Relaxed structures: I4/mmm In(001) on Pm-3m NbO(100)

8 cells of In(001) on 5 of NbO(100), with [1-10] along [012]; the film is strained by +0.6% and +0.6% in the plane and −1.1% along its normal. The learned potential PET-MAD placed the film on the substrate, for up to three pairs of terminations. DFT then relaxed up to 6 Å on each side of the interface, with the rest of the substrate held and the rest of the film rigid, and the same atoms of each slab alone.

The interface (In40Nb45O45), relaxed in r2SCAN+rVV10:
130
Lattice="4.2084 8.4168 0 -8.4168 4.2084 0 0 0 35.84" pbc="T T F"
O -4.215 2.11 6.757
O -0.007 2.11 6.757
O -6.321 4.214 6.756
O -2.112 4.214 6.756
O 2.096 4.214 6.756
O -4.215 6.318 6.757
O -0.007 6.318 6.757
O -2.112 8.422 6.756
O 2.096 8.422 6.756
O -4.215 10.527 6.757
Nb -2.105 2.116 6.886
Nb -6.314 6.325 6.886
Nb -2.105 6.325 6.886
Nb 2.103 6.325 6.886
Nb -2.105 10.533 6.886
Nb -4.213 2.11 8.779
Nb -0.005 2.11 8.779
Nb -6.315 4.202 8.779
Nb -2.107 4.202 8.779
Nb 2.101 4.202 8.779
Nb -4.213 6.319 8.779
Nb -0.005 6.319 8.779
Nb -2.107 8.41 8.779
Nb 2.101 8.41 8.779
Nb -4.213 10.527 8.779
O -0.004 0.006 8.948
O -4.212 4.214 8.948
O -0.004 4.214 8.948
O -4.212 8.423 8.948
O -0.004 8.423 8.948
O -4.213 2.107 10.973
Nb -2.107 2.11 11.044
O -0.005 2.107 10.973
O -6.324 4.215 10.972
O -2.115 4.215 10.972
O 2.093 4.215 10.972
Nb -6.316 6.318 11.044
O -4.213 6.315 10.973
Nb -2.107 6.318 11.044
O -0.005 6.315 10.973
Nb 2.101 6.318 11.044
O -2.115 8.424 10.972
O 2.093 8.424 10.972
O -4.213 10.524 10.973
Nb -2.107 10.526 11.044
O -0.006 0.004 13.126
Nb -4.218 2.11 13.069
Nb -0.008 2.11 13.059
Nb -6.321 4.208 13.066
O -4.215 4.213 13.131
Nb -2.111 4.216 13.068
O -0.005 4.212 13.13
Nb 2.099 4.214 13.071
Nb -4.214 6.318 13.068
Nb -0.005 6.317 13.072
O -4.214 8.421 13.134
Nb -2.108 8.422 13.072
O -0.004 8.421 13.135
Nb 2.099 8.423 13.065
Nb -4.213 10.522 13.068
O -4.213 2.111 15.173
Nb -2.12 2.112 15.189
O -0.007 2.109 15.153
O -6.339 4.212 15.164
O -2.09 4.216 15.171
O 2.085 4.209 15.177
Nb -6.312 6.315 15.19
O -4.212 6.318 15.169
Nb -2.111 6.322 15.2
O -0.005 6.299 15.174
Nb 2.098 6.315 15.194
O -2.111 8.419 15.175
O 2.113 8.423 15.165
O -4.215 10.54 15.163
Nb -2.104 10.519 15.183
O -4.215 4.216 16.945
O -4.211 8.415 16.946
O -0.005 8.431 16.935
O -0.013 0.005 17.065
O 0 4.207 17.088
Nb -0.005 2.103 17.227
Nb -4.219 2.114 17.283
Nb -6.318 4.203 17.259
Nb -2.114 4.22 17.266
Nb -4.217 6.315 17.276
Nb -0.001 6.326 17.273
Nb -6.312 8.411 17.274
Nb -2.107 8.42 17.288
Nb 2.094 8.431 17.259
Nb -4.214 10.521 17.255
In -1.911 2.086 19.422
In -6.491 6.202 19.426
In -2.025 6.266 19.411
In 2.167 6.386 19.392
In -2.309 10.664 19.43
In -4.194 4.164 19.784
In -4.231 8.306 19.774
In -0.066 8.568 19.766
In 0.093 4.298 20.37
In 2.545 8.379 21.71
In -3.982 6.239 22.132
In -2.777 3.048 22.238
In -7.233 5.414 22.154
In -0.729 7.083 22.238
In -5.345 9.439 22.252
In -1.938 10.45 22.285
In -0.9 2.017 24.366
In -5.109 4.122 24.366
In -1.952 5.174 24.366
In 1.204 6.226 24.366
In -6.161 7.278 24.366
In -3.004 8.33 24.366
In 0.152 9.382 24.366
In -4.056 11.486 24.366
In -3.003 3.062 26.686
In 0.153 4.114 26.686
In -7.212 5.166 26.686
In -4.056 6.218 26.686
In -0.899 7.27 26.686
In 2.257 8.322 26.686
In -5.108 9.375 26.686
In -1.951 10.427 26.686
In -0.899 2.016 29.029
In -5.107 4.12 29.029
In -1.951 5.172 29.029
In 1.205 6.224 29.029
In -6.159 7.276 29.029
In -3.003 8.328 29.029
In 0.153 9.38 29.029
In -4.055 11.484 29.029

The strained slab of I4/mmm In(001) alone (In40), relaxed in r2SCAN+rVV10:
40
Lattice="4.2084 8.4168 0 -8.4168 4.2084 0 0 0 22.4" pbc="T T F"
In -0.861 2.007 6.536
In -5.069 4.111 6.536
In -1.913 5.163 6.536
In 1.243 6.215 6.536
In -6.122 7.268 6.536
In -2.965 8.32 6.536
In 0.191 9.372 6.536
In -4.017 11.476 6.536
In -2.965 3.056 8.88
In 0.191 4.108 8.88
In -7.174 5.16 8.88
In -4.018 6.212 8.88
In -0.861 7.264 8.88
In 2.295 8.316 8.88
In -5.07 9.368 8.88
In -1.913 10.42 8.88
In -0.861 2.006 11.2
In -5.069 4.11 11.2
In -1.913 5.162 11.2
In 1.243 6.215 11.2
In -6.122 7.267 11.2
In -2.965 8.319 11.2
In 0.191 9.371 11.2
In -4.017 11.475 11.2
In -2.964 3.051 13.521
In 0.192 4.103 13.521
In -7.173 5.155 13.521
In -4.016 6.207 13.521
In -0.86 7.259 13.521
In 2.296 8.311 13.521
In -5.069 9.363 13.521
In -1.912 10.415 13.521
In -0.86 2.004 15.864
In -5.068 4.109 15.864
In -1.912 5.161 15.864
In 1.244 6.213 15.864
In -6.12 7.265 15.864
In -2.964 8.317 15.864
In 0.192 9.369 15.864
In -4.016 11.473 15.864
